Relaxed structures from a DFT study of an adlayer of NH on Al-terminated RuAl(100)

They can include metastable forms and reference structures, such as a clean host or a free molecule. Learned potentials proposed many of the starting structures, and made any amorphous part.

A slab (Al48HNRu36), relaxed in rev-vdW-DF2 with the first 48 atoms held:
86
Lattice="10.7907 0 0 -4.1503 9.9606 0 0 0 25" pbc="T T F"
Al 0 0 6
Al 4.15 0.83 6
Al 8.3 1.66 6
Al 1.66 2.49 6
Al 5.81 3.32 6
Al -0.83 4.15 6
Al 3.32 4.98 6
Al 7.471 5.81 6
Al 0.83 6.64 6
Al 4.98 7.471 6
Al -1.66 8.3 6
Al 2.49 9.131 6
Ru 2.075 0.415 7.496
Ru 6.225 1.245 7.496
Ru -0.415 2.075 7.496
Ru 3.735 2.905 7.496
Ru 7.886 3.735 7.496
Ru 1.245 4.565 7.496
Ru 5.395 5.395 7.496
Ru -1.245 6.225 7.496
Ru 2.905 7.056 7.496
Ru 7.055 7.886 7.496
Ru 0.415 8.716 7.496
Ru 4.565 9.546 7.496
Al 0 0 8.993
Al 4.15 0.83 8.993
Al 8.3 1.66 8.993
Al 1.66 2.49 8.993
Al 5.81 3.32 8.993
Al -0.83 4.15 8.993
Al 3.32 4.98 8.993
Al 7.471 5.81 8.993
Al 0.83 6.64 8.993
Al 4.98 7.471 8.993
Al -1.66 8.3 8.993
Al 2.49 9.131 8.993
Ru 2.075 0.415 10.489
Ru 6.225 1.245 10.489
Ru -0.415 2.075 10.489
Ru 3.735 2.905 10.489
Ru 7.886 3.735 10.489
Ru 1.245 4.565 10.489
Ru 5.395 5.395 10.489
Ru -1.245 6.225 10.489
Ru 2.905 7.056 10.489
Ru 7.055 7.886 10.489
Ru 0.415 8.716 10.489
Ru 4.565 9.546 10.489
Al 10.787 0.003 11.975
Al 4.15 0.828 11.961
Al 8.313 1.639 11.958
Al 1.651 2.5 11.97
Al 5.786 3.323 11.958
Al -0.808 4.142 11.977
Al 3.324 4.978 11.975
Al 7.455 5.827 11.977
Al 0.824 6.638 11.967
Al 4.993 7.466 11.97
Al -1.66 8.294 11.967
Al 2.489 9.13 11.961
Ru 7.88 3.727 13.413
Ru 2.072 0.436 13.498
Ru 6.22 1.237 13.514
Ru 3.735 2.908 13.526
Ru -1.262 6.2 13.498
Ru 2.925 7.06 13.498
Ru 4.568 9.546 13.526
Ru -0.421 2.09 13.576
Ru 1.225 4.568 13.564
Ru 5.411 5.395 13.576
Ru 7.066 7.867 13.564
Ru 0.414 8.713 13.558
Al 4.142 0.844 14.789
Al 8.279 1.689 14.772
Al 1.667 2.495 14.806
Al 5.846 3.311 14.772
Al 3.313 4.984 14.787
Al 0.868 6.645 14.759
Al 4.982 7.479 14.806
Al -1.67 8.337 14.759
Al 2.506 9.128 14.789
Al -4.144 9.955 14.787
Al -0.878 4.141 14.915
Al 7.48 5.762 14.915
N -1.735 5.491 15.908
H -1.342 6.082 16.651

A slab (Al48HNRu36), relaxed in rev-vdW-DF2 with the first 48 atoms held:
86
Lattice="10.7907 0 0 -4.1503 9.9606 0 0 0 25" pbc="T T F"
Al 0 0 6
Al 4.15 0.83 6
Al 8.3 1.66 6
Al 1.66 2.49 6
Al 5.81 3.32 6
Al -0.83 4.15 6
Al 3.32 4.98 6
Al 7.471 5.81 6
Al 0.83 6.64 6
Al 4.98 7.471 6
Al -1.66 8.3 6
Al 2.49 9.131 6
Ru 2.075 0.415 7.496
Ru 6.225 1.245 7.496
Ru -0.415 2.075 7.496
Ru 3.735 2.905 7.496
Ru 7.886 3.735 7.496
Ru 1.245 4.565 7.496
Ru 5.395 5.395 7.496
Ru -1.245 6.225 7.496
Ru 2.905 7.056 7.496
Ru 7.055 7.886 7.496
Ru 0.415 8.716 7.496
Ru 4.565 9.546 7.496
Al 0 0 8.993
Al 4.15 0.83 8.993
Al 8.3 1.66 8.993
Al 1.66 2.49 8.993
Al 5.81 3.32 8.993
Al -0.83 4.15 8.993
Al 3.32 4.98 8.993
Al 7.471 5.81 8.993
Al 0.83 6.64 8.993
Al 4.98 7.471 8.993
Al -1.66 8.3 8.993
Al 2.49 9.131 8.993
Ru 2.075 0.415 10.489
Ru 6.225 1.245 10.489
Ru -0.415 2.075 10.489
Ru 3.735 2.905 10.489
Ru 7.886 3.735 10.489
Ru 1.245 4.565 10.489
Ru 5.395 5.395 10.489
Ru -1.245 6.225 10.489
Ru 2.905 7.056 10.489
Ru 7.055 7.886 10.489
Ru 0.415 8.716 10.489
Ru 4.565 9.546 10.489
Al 10.786 0.007 11.972
Al 4.157 0.82 11.967
Al 8.307 1.663 11.975
Al 1.661 2.474 11.953
Al 5.822 3.317 11.967
Al -0.847 4.138 11.977
Al 3.335 4.986 11.953
Al 7.477 5.811 11.968
Al 0.834 6.661 11.977
Al 4.972 7.472 11.972
Al -1.658 8.294 11.969
Al 2.49 9.124 11.975
Ru 1.256 4.558 13.419
Ru 2.073 0.433 13.504
Ru 6.23 1.242 13.523
Ru 3.748 2.897 13.524
Ru 5.378 5.39 13.504
Ru -1.221 6.209 13.506
Ru 4.567 9.545 13.535
Ru -0.411 2.094 13.566
Ru 7.909 3.746 13.562
Ru 2.89 7.044 13.566
Ru 7.055 7.886 13.552
Ru 0.414 8.69 13.562
Al 0.007 0.013 14.792
Al 4.151 0.816 14.785
Al 8.297 1.659 14.802
Al 1.668 2.526 14.775
Al 5.823 3.325 14.785
Al 3.29 4.959 14.775
Al 7.434 5.801 14.762
Al 4.971 7.459 14.792
Al -1.665 8.338 14.762
Al 2.489 9.134 14.802
Al -0.781 4.159 14.917
Al 0.841 6.592 14.917
N -0.505 5.732 15.913
H -1.093 6.124 16.66

A slab (Al48H4N4Ru36), relaxed in rev-vdW-DF2 with the first 48 atoms held:
92
Lattice="10.7907 0 0 -4.1503 9.9606 0 0 0 25" pbc="T T F"
Al 0 0 6
Al 4.15 0.83 6
Al 8.3 1.66 6
Al 1.66 2.49 6
Al 5.81 3.32 6
Al -0.83 4.15 6
Al 3.32 4.98 6
Al 7.471 5.81 6
Al 0.83 6.64 6
Al 4.98 7.471 6
Al -1.66 8.3 6
Al 2.49 9.131 6
Ru 2.075 0.415 7.496
Ru 6.225 1.245 7.496
Ru -0.415 2.075 7.496
Ru 3.735 2.905 7.496
Ru 7.886 3.735 7.496
Ru 1.245 4.565 7.496
Ru 5.395 5.395 7.496
Ru -1.245 6.225 7.496
Ru 2.905 7.056 7.496
Ru 7.055 7.886 7.496
Ru 0.415 8.716 7.496
Ru 4.565 9.546 7.496
Al 0 0 8.993
Al 4.15 0.83 8.993
Al 8.3 1.66 8.993
Al 1.66 2.49 8.993
Al 5.81 3.32 8.993
Al -0.83 4.15 8.993
Al 3.32 4.98 8.993
Al 7.471 5.81 8.993
Al 0.83 6.64 8.993
Al 4.98 7.471 8.993
Al -1.66 8.3 8.993
Al 2.49 9.131 8.993
Ru 2.075 0.415 10.489
Ru 6.225 1.245 10.489
Ru -0.415 2.075 10.489
Ru 3.735 2.905 10.489
Ru 7.886 3.735 10.489
Ru 1.245 4.565 10.489
Ru 5.395 5.395 10.489
Ru -1.245 6.225 10.489
Ru 2.905 7.056 10.489
Ru 7.055 7.886 10.489
Ru 0.415 8.716 10.489
Ru 4.565 9.546 10.489
Al 4.153 0.835 11.977
Al 8.28 1.661 11.966
Al 1.669 2.472 11.966
Al 5.813 3.325 11.978
Al -0.85 4.151 11.966
Al 3.329 4.962 11.966
Al 7.474 5.815 11.977
Al 0.81 6.641 11.966
Al 4.989 7.452 11.966
Al -1.657 8.305 11.978
Al 2.47 9.131 11.966
Al -4.142 9.942 11.966
Ru -0.433 2.047 13.425
Ru 1.227 4.538 13.425
Ru 2.887 7.028 13.426
Ru 4.547 9.518 13.425
Ru 2.068 0.434 13.549
Ru 6.245 1.246 13.549
Ru 3.728 2.924 13.549
Ru 7.906 3.736 13.549
Ru 5.389 5.414 13.549
Ru -1.225 6.226 13.549
Ru 7.049 7.904 13.549
Ru 0.435 8.716 13.549
Al 0.004 0.007 14.846
Al 4.157 0.84 14.787
Al 8.305 1.666 14.846
Al 1.664 2.497 14.846
Al 5.817 3.33 14.787
Al -0.825 4.156 14.846
Al 3.324 4.987 14.846
Al 7.477 5.821 14.787
Al 0.835 6.647 14.846
Al 4.984 7.478 14.846
Al -1.653 8.311 14.787
Al 2.495 9.136 14.846
N 9.894 1.352 15.794
N 0.763 3.842 15.794
N 2.424 6.333 15.795
N 4.083 8.821 15.795
H -0.472 1.989 16.478
H 1.188 4.479 16.478
H 2.848 6.97 16.477
H 4.507 9.458 16.478

A slab (Al48H4N4Ru36), relaxed in rev-vdW-DF2 with the first 48 atoms held:
92
Lattice="10.7907 0 0 -4.1503 9.9606 0 0 0 25" pbc="T T F"
Al 0 0 6
Al 4.15 0.83 6
Al 8.3 1.66 6
Al 1.66 2.49 6
Al 5.81 3.32 6
Al -0.83 4.15 6
Al 3.32 4.98 6
Al 7.471 5.81 6
Al 0.83 6.64 6
Al 4.98 7.471 6
Al -1.66 8.3 6
Al 2.49 9.131 6
Ru 2.075 0.415 7.496
Ru 6.225 1.245 7.496
Ru -0.415 2.075 7.496
Ru 3.735 2.905 7.496
Ru 7.886 3.735 7.496
Ru 1.245 4.565 7.496
Ru 5.395 5.395 7.496
Ru -1.245 6.225 7.496
Ru 2.905 7.056 7.496
Ru 7.055 7.886 7.496
Ru 0.415 8.716 7.496
Ru 4.565 9.546 7.496
Al 0 0 8.993
Al 4.15 0.83 8.993
Al 8.3 1.66 8.993
Al 1.66 2.49 8.993
Al 5.81 3.32 8.993
Al -0.83 4.15 8.993
Al 3.32 4.98 8.993
Al 7.471 5.81 8.993
Al 0.83 6.64 8.993
Al 4.98 7.471 8.993
Al -1.66 8.3 8.993
Al 2.49 9.131 8.993
Ru 2.075 0.415 10.489
Ru 6.225 1.245 10.489
Ru -0.415 2.075 10.489
Ru 3.735 2.905 10.489
Ru 7.886 3.735 10.489
Ru 1.245 4.565 10.489
Ru 5.395 5.395 10.489
Ru -1.245 6.225 10.489
Ru 2.905 7.056 10.489
Ru 7.055 7.886 10.489
Ru 0.415 8.716 10.489
Ru 4.565 9.546 10.489
Al 0.022 0.021 11.97
Al 4.142 0.824 11.969
Al 8.324 1.658 11.968
Al 1.652 2.481 11.984
Al 5.813 3.33 11.969
Al -0.83 4.141 11.969
Al 3.326 4.991 11.984
Al 7.47 5.778 11.958
Al 0.838 6.644 11.969
Al 4.97 7.442 11.97
Al -1.631 8.313 11.958
Al 2.501 9.11 11.968
Ru 6.254 1.226 13.427
Ru 3.747 2.897 13.445
Ru 7.086 7.865 13.4
Ru 4.612 9.515 13.437
Ru 7.846 3.711 13.521
Ru 1.255 4.559 13.494
Ru -1.237 6.22 13.541
Ru 0.422 8.761 13.521
Ru 2.072 0.433 13.577
Ru -0.421 2.052 13.564
Ru 5.378 5.391 13.577
Ru 2.924 7.07 13.564
Al -0.89 4.116 14.749
Al 0.838 6.709 14.749
Al 7.461 5.821 14.77
Al -1.673 8.305 14.77
Al 4.142 0.833 14.858
Al 8.305 1.659 14.852
Al 1.632 2.491 14.884
Al 5.804 3.327 14.858
Al 3.309 5.006 14.884
Al 5.021 7.466 14.889
Al 2.493 9.127 14.852
Al -4.13 9.925 14.889
N 6.961 0.755 15.798
N 4.465 2.419 15.803
N 5.303 9.054 15.828
N 1.973 4.08 15.851
H 6.32 1.182 16.477
H 3.831 2.841 16.491
H 4.656 9.485 16.498
H 1.385 4.472 16.598

A slab (Al48H6N6Ru36), relaxed in rev-vdW-DF2 with the first 48 atoms held:
96
Lattice="10.7907 0 0 -4.1503 9.9606 0 0 0 25" pbc="T T F"
Al 0 0 6
Al 4.15 0.83 6
Al 8.3 1.66 6
Al 1.66 2.49 6
Al 5.81 3.32 6
Al -0.83 4.15 6
Al 3.32 4.98 6
Al 7.471 5.81 6
Al 0.83 6.64 6
Al 4.98 7.471 6
Al -1.66 8.3 6
Al 2.49 9.131 6
Ru 2.075 0.415 7.496
Ru 6.225 1.245 7.496
Ru -0.415 2.075 7.496
Ru 3.735 2.905 7.496
Ru 7.886 3.735 7.496
Ru 1.245 4.565 7.496
Ru 5.395 5.395 7.496
Ru -1.245 6.225 7.496
Ru 2.905 7.056 7.496
Ru 7.055 7.886 7.496
Ru 0.415 8.716 7.496
Ru 4.565 9.546 7.496
Al 0 0 8.993
Al 4.15 0.83 8.993
Al 8.3 1.66 8.993
Al 1.66 2.49 8.993
Al 5.81 3.32 8.993
Al -0.83 4.15 8.993
Al 3.32 4.98 8.993
Al 7.471 5.81 8.993
Al 0.83 6.64 8.993
Al 4.98 7.471 8.993
Al -1.66 8.3 8.993
Al 2.49 9.131 8.993
Ru 2.075 0.415 10.489
Ru 6.225 1.245 10.489
Ru -0.415 2.075 10.489
Ru 3.735 2.905 10.489
Ru 7.886 3.735 10.489
Ru 1.245 4.565 10.489
Ru 5.395 5.395 10.489
Ru -1.245 6.225 10.489
Ru 2.905 7.056 10.489
Ru 7.055 7.886 10.489
Ru 0.415 8.716 10.489
Ru 4.565 9.546 10.489
Al 0.02 0.01 11.973
Al 4.149 0.808 11.973
Al 8.32 1.67 11.973
Al 1.659 2.468 11.973
Al 5.83 3.33 11.973
Al -0.831 4.128 11.973
Al 3.34 4.99 11.973
Al 7.469 5.789 11.973
Al 0.849 6.65 11.973
Al 4.979 7.449 11.973
Al -1.641 8.31 11.973
Al 2.489 9.109 11.973
Ru 6.256 1.225 13.429
Ru 3.766 2.885 13.43
Ru 1.276 4.545 13.429
Ru -1.214 6.205 13.429
Ru 7.086 7.865 13.43
Ru 4.596 9.525 13.429
Ru 2.066 0.421 13.559
Ru -0.424 2.081 13.558
Ru 7.876 3.741 13.558
Ru 5.386 5.401 13.558
Ru 2.896 7.061 13.558
Ru 0.406 8.722 13.558
Al 0.003 0.021 14.858
Al 4.132 0.819 14.858
Al 8.304 1.682 14.858
Al 1.642 2.479 14.858
Al 5.814 3.342 14.858
Al -0.849 4.139 14.858
Al 3.323 5.002 14.858
Al 7.452 5.799 14.859
Al 0.834 6.662 14.858
Al 4.962 7.459 14.858
Al -1.657 8.322 14.858
Al 2.471 9.119 14.858
N 6.958 0.756 15.782
N 4.466 2.418 15.782
N 1.976 4.079 15.781
N -0.512 5.737 15.782
N -3.005 7.398 15.782
N 5.295 9.058 15.781
H 6.317 1.184 16.459
H 3.825 2.846 16.46
H 1.336 4.506 16.462
H -1.154 6.165 16.459
H 7.145 7.825 16.46
H 4.655 9.485 16.462

A slab (Al48H6N6Ru36), relaxed in rev-vdW-DF2 with the first 48 atoms held:
96
Lattice="10.7907 0 0 -4.1503 9.9606 0 0 0 25" pbc="T T F"
Al 0 0 6
Al 4.15 0.83 6
Al 8.3 1.66 6
Al 1.66 2.49 6
Al 5.81 3.32 6
Al -0.83 4.15 6
Al 3.32 4.98 6
Al 7.471 5.81 6
Al 0.83 6.64 6
Al 4.98 7.471 6
Al -1.66 8.3 6
Al 2.49 9.131 6
Ru 2.075 0.415 7.496
Ru 6.225 1.245 7.496
Ru -0.415 2.075 7.496
Ru 3.735 2.905 7.496
Ru 7.886 3.735 7.496
Ru 1.245 4.565 7.496
Ru 5.395 5.395 7.496
Ru -1.245 6.225 7.496
Ru 2.905 7.056 7.496
Ru 7.055 7.886 7.496
Ru 0.415 8.716 7.496
Ru 4.565 9.546 7.496
Al 0 0 8.993
Al 4.15 0.83 8.993
Al 8.3 1.66 8.993
Al 1.66 2.49 8.993
Al 5.81 3.32 8.993
Al -0.83 4.15 8.993
Al 3.32 4.98 8.993
Al 7.471 5.81 8.993
Al 0.83 6.64 8.993
Al 4.98 7.471 8.993
Al -1.66 8.3 8.993
Al 2.49 9.131 8.993
Ru 2.075 0.415 10.489
Ru 6.225 1.245 10.489
Ru -0.415 2.075 10.489
Ru 3.735 2.905 10.489
Ru 7.886 3.735 10.489
Ru 1.245 4.565 10.489
Ru 5.395 5.395 10.489
Ru -1.245 6.225 10.489
Ru 2.905 7.056 10.489
Ru 7.055 7.886 10.489
Ru 0.415 8.716 10.489
Ru 4.565 9.546 10.489
Al 0.004 0.01 11.966
Al 4.143 0.813 11.986
Al 8.307 1.674 11.966
Al 1.667 2.486 11.968
Al 5.805 3.317 11.961
Al -0.824 4.164 11.973
Al 3.332 4.979 11.957
Al 7.478 5.794 11.96
Al 0.817 6.659 11.979
Al 4.979 7.474 11.952
Al -1.648 8.288 11.989
Al 2.477 9.148 11.968
Ru 1.261 4.573 13.44
Ru 2.916 7.093 13.426
Ru 4.58 9.576 13.434
Ru 2.05 0.404 13.471
Ru 6.225 1.233 13.527
Ru -0.384 2.079 13.458
Ru 3.72 2.896 13.485
Ru 7.918 3.728 13.515
Ru 5.38 5.393 13.543
Ru 7.025 7.874 13.455
Ru -1.24 6.219 13.584
Ru 0.399 8.709 13.587
Al 5.857 3.316 14.736
Al 8.274 1.662 14.839
Al 3.326 5.015 14.79
Al 7.457 5.825 14.773
Al 4.992 7.472 14.831
Al 4.171 0.829 14.876
Al 1.675 2.475 14.942
Al -0.834 4.132 14.853
Al 0.837 6.626 14.86
Al -1.7 8.305 14.896
Al 2.473 9.134 14.856
Al 6.622 9.894 14.964
N 9.111 0.285 15.782
N 3.351 2.26 15.805
N 0.018 2.742 15.778
N 1.742 5.225 15.766
N 3.376 7.748 15.758
N -2.495 9.749 15.798
H 2.061 0.377 16.535
H -0.41 2.135 16.485
H 1.338 4.612 16.482
H 2.965 7.115 16.453
H 4.519 9.629 16.474
H 3.739 2.819 16.574

A slab (Al48H6N6Ru36), relaxed in rev-vdW-DF2 with the first 48 atoms held:
96
Lattice="10.7907 0 0 -4.1503 9.9606 0 0 0 25" pbc="T T F"
Al 0 0 6
Al 4.15 0.83 6
Al 8.3 1.66 6
Al 1.66 2.49 6
Al 5.81 3.32 6
Al -0.83 4.15 6
Al 3.32 4.98 6
Al 7.471 5.81 6
Al 0.83 6.64 6
Al 4.98 7.471 6
Al -1.66 8.3 6
Al 2.49 9.131 6
Ru 2.075 0.415 7.496
Ru 6.225 1.245 7.496
Ru -0.415 2.075 7.496
Ru 3.735 2.905 7.496
Ru 7.886 3.735 7.496
Ru 1.245 4.565 7.496
Ru 5.395 5.395 7.496
Ru -1.245 6.225 7.496
Ru 2.905 7.056 7.496
Ru 7.055 7.886 7.496
Ru 0.415 8.716 7.496
Ru 4.565 9.546 7.496
Al 0 0 8.993
Al 4.15 0.83 8.993
Al 8.3 1.66 8.993
Al 1.66 2.49 8.993
Al 5.81 3.32 8.993
Al -0.83 4.15 8.993
Al 3.32 4.98 8.993
Al 7.471 5.81 8.993
Al 0.83 6.64 8.993
Al 4.98 7.471 8.993
Al -1.66 8.3 8.993
Al 2.49 9.131 8.993
Ru 2.075 0.415 10.489
Ru 6.225 1.245 10.489
Ru -0.415 2.075 10.489
Ru 3.735 2.905 10.489
Ru 7.886 3.735 10.489
Ru 1.245 4.565 10.489
Ru 5.395 5.395 10.489
Ru -1.245 6.225 10.489
Ru 2.905 7.056 10.489
Ru 7.055 7.886 10.489
Ru 0.415 8.716 10.489
Ru 4.565 9.546 10.489
Al 4.149 0.85 11.994
Al 8.267 1.662 11.969
Al 1.683 2.465 11.966
Al 5.815 3.311 11.994
Al -0.862 4.162 11.966
Al 3.326 4.95 11.954
Al 7.489 5.817 11.994
Al 0.8 6.634 11.954
Al 4.997 7.465 11.952
Al -1.67 8.301 11.994
Al 2.478 9.144 11.952
Al -4.135 9.93 11.969
Ru -0.43 2.052 13.408
Ru 1.238 4.554 13.392
Ru 2.885 7.026 13.399
Ru 4.534 9.5 13.414
Ru 2.081 0.421 13.542
Ru 7.889 3.743 13.542
Ru 5.386 5.416 13.45
Ru 0.437 8.715 13.45
Ru 6.224 1.263 13.587
Ru 3.745 2.909 13.588
Ru -1.246 6.235 13.587
Ru 7.072 7.891 13.587
Al 8.309 1.613 14.803
Al 1.662 2.546 14.803
Al -0.779 4.173 14.803
Al 3.357 4.994 14.833
Al 0.828 6.68 14.833
Al 4.992 7.445 14.834
Al 2.462 9.132 14.834
Al 6.594 9.95 14.803
Al 4.171 0.798 14.927
Al 5.799 3.368 14.929
Al 7.433 5.817 14.927
Al -1.612 8.308 14.928
N 4.077 8.813 15.748
N 9.898 1.358 15.776
N 0.753 3.827 15.821
N 2.425 6.336 15.76
N 7.206 4.199 15.883
N -1.386 9.926 15.883
H 2.851 6.974 16.442
H 4.495 9.441 16.444
H -0.465 2 16.452
H 1.183 4.473 16.491
H 2.192 0.345 16.647
H 7.776 3.817 16.647

A slab (Al48H6N6Ru36), relaxed in rev-vdW-DF2 with the first 48 atoms held:
96
Lattice="10.7907 0 0 -4.1503 9.9606 0 0 0 25" pbc="T T F"
Al 0 0 6
Al 4.15 0.83 6
Al 8.3 1.66 6
Al 1.66 2.49 6
Al 5.81 3.32 6
Al -0.83 4.15 6
Al 3.32 4.98 6
Al 7.471 5.81 6
Al 0.83 6.64 6
Al 4.98 7.471 6
Al -1.66 8.3 6
Al 2.49 9.131 6
Ru 2.075 0.415 7.496
Ru 6.225 1.245 7.496
Ru -0.415 2.075 7.496
Ru 3.735 2.905 7.496
Ru 7.886 3.735 7.496
Ru 1.245 4.565 7.496
Ru 5.395 5.395 7.496
Ru -1.245 6.225 7.496
Ru 2.905 7.056 7.496
Ru 7.055 7.886 7.496
Ru 0.415 8.716 7.496
Ru 4.565 9.546 7.496
Al 0 0 8.993
Al 4.15 0.83 8.993
Al 8.3 1.66 8.993
Al 1.66 2.49 8.993
Al 5.81 3.32 8.993
Al -0.83 4.15 8.993
Al 3.32 4.98 8.993
Al 7.471 5.81 8.993
Al 0.83 6.64 8.993
Al 4.98 7.471 8.993
Al -1.66 8.3 8.993
Al 2.49 9.131 8.993
Ru 2.075 0.415 10.489
Ru 6.225 1.245 10.489
Ru -0.415 2.075 10.489
Ru 3.735 2.905 10.489
Ru 7.886 3.735 10.489
Ru 1.245 4.565 10.489
Ru 5.395 5.395 10.489
Ru -1.245 6.225 10.489
Ru 2.905 7.056 10.489
Ru 7.055 7.886 10.489
Ru 0.415 8.716 10.489
Ru 4.565 9.546 10.489
Al 0.014 0.013 11.973
Al 4.152 0.814 11.974
Al 8.318 1.664 11.97
Al 1.663 2.484 11.971
Al 5.822 3.319 11.97
Al -0.836 4.136 11.976
Al 3.321 4.987 11.962
Al 7.478 5.787 11.96
Al 0.836 6.656 11.985
Al 4.961 7.457 11.959
Al -1.635 8.306 11.957
Al 2.49 9.118 11.979
Ru 6.249 1.25 13.447
Ru 3.771 2.893 13.443
Ru 1.27 4.565 13.433
Ru 7.076 7.849 13.43
Ru 4.604 9.504 13.435
Ru 2.064 0.451 13.536
Ru 7.869 3.735 13.495
Ru 5.359 5.394 13.482
Ru -1.248 6.206 13.494
Ru -0.415 2.068 13.58
Ru 2.898 7.071 13.581
Ru 0.415 8.732 13.56
Al -1.694 8.342 14.735
Al 8.334 1.622 14.812
Al -0.811 4.127 14.829
Al 7.393 5.816 14.843
Al 4.13 0.823 14.855
Al 1.649 2.499 14.857
Al 3.326 5.007 14.853
Al 0.817 6.666 14.877
Al 5.006 7.452 14.882
Al 2.482 9.149 14.866
Al -4.133 9.92 14.883
Al 5.808 3.397 14.985
N 6.946 0.819 15.771
N 4.421 2.415 15.794
N 1.96 4.105 15.777
N 7.331 4.194 15.81
N -0.553 5.722 15.803
N 5.27 9.065 15.805
H 6.324 1.24 16.469
H 3.775 2.821 16.481
H 1.327 4.525 16.467
H 4.633 9.494 16.486
H 7.88 3.844 16.607
H -1.14 6.097 16.558

A slab (Al48H8N8Ru36), relaxed in rev-vdW-DF2 with the first 48 atoms held:
100
Lattice="10.7907 0 0 -4.1503 9.9606 0 0 0 25" pbc="T T F"
Al 0 0 6
Al 4.15 0.83 6
Al 8.3 1.66 6
Al 1.66 2.49 6
Al 5.81 3.32 6
Al -0.83 4.15 6
Al 3.32 4.98 6
Al 7.471 5.81 6
Al 0.83 6.64 6
Al 4.98 7.471 6
Al -1.66 8.3 6
Al 2.49 9.131 6
Ru 2.075 0.415 7.496
Ru 6.225 1.245 7.496
Ru -0.415 2.075 7.496
Ru 3.735 2.905 7.496
Ru 7.886 3.735 7.496
Ru 1.245 4.565 7.496
Ru 5.395 5.395 7.496
Ru -1.245 6.225 7.496
Ru 2.905 7.056 7.496
Ru 7.055 7.886 7.496
Ru 0.415 8.716 7.496
Ru 4.565 9.546 7.496
Al 0 0 8.993
Al 4.15 0.83 8.993
Al 8.3 1.66 8.993
Al 1.66 2.49 8.993
Al 5.81 3.32 8.993
Al -0.83 4.15 8.993
Al 3.32 4.98 8.993
Al 7.471 5.81 8.993
Al 0.83 6.64 8.993
Al 4.98 7.471 8.993
Al -1.66 8.3 8.993
Al 2.49 9.131 8.993
Ru 2.075 0.415 10.489
Ru 6.225 1.245 10.489
Ru -0.415 2.075 10.489
Ru 3.735 2.905 10.489
Ru 7.886 3.735 10.489
Ru 1.245 4.565 10.489
Ru 5.395 5.395 10.489
Ru -1.245 6.225 10.489
Ru 2.905 7.056 10.489
Ru 7.055 7.886 10.489
Ru 0.415 8.716 10.489
Ru 4.565 9.546 10.489
Al 0 0 11.961
Al 4.151 0.816 11.973
Al 8.299 1.674 11.973
Al 1.66 2.49 11.961
Al 5.812 3.307 11.973
Al -0.831 4.164 11.973
Al 3.32 4.98 11.961
Al 7.472 5.797 11.973
Al 0.829 6.654 11.973
Al 4.98 7.47 11.961
Al -1.659 8.287 11.973
Al 2.489 9.144 11.973
Ru 2.059 0.406 13.448
Ru -0.399 2.084 13.448
Ru 3.719 2.896 13.448
Ru 1.261 4.574 13.448
Ru 5.379 5.387 13.448
Ru 2.921 7.064 13.448
Ru 7.04 7.877 13.448
Ru 4.581 9.554 13.448
Ru 6.225 1.245 13.55
Ru 7.886 3.735 13.55
Ru -1.245 6.226 13.55
Ru 0.415 8.716 13.55
Al 0 0 14.912
Al 4.172 0.837 14.851
Al 8.279 1.653 14.851
Al 1.66 2.49 14.912
Al 5.832 3.327 14.851
Al -0.852 4.143 14.851
Al 3.32 4.98 14.911
Al 7.492 5.817 14.851
Al 0.808 6.633 14.851
Al 4.98 7.47 14.912
Al -1.638 8.308 14.852
Al 2.468 9.124 14.851
N 9.124 0.232 15.751
N 3.327 2.259 15.752
N -0.006 2.722 15.751
N 4.987 4.748 15.751
N 1.654 5.212 15.751
N 6.647 7.239 15.751
N 3.314 7.702 15.751
N -2.484 9.729 15.752
H 2.083 0.368 16.472
H -0.422 2.123 16.473
H 3.743 2.858 16.473
H 1.238 4.613 16.473
H 5.402 5.347 16.474
H 2.898 7.103 16.473
H 7.062 7.838 16.474
H 4.558 9.594 16.473
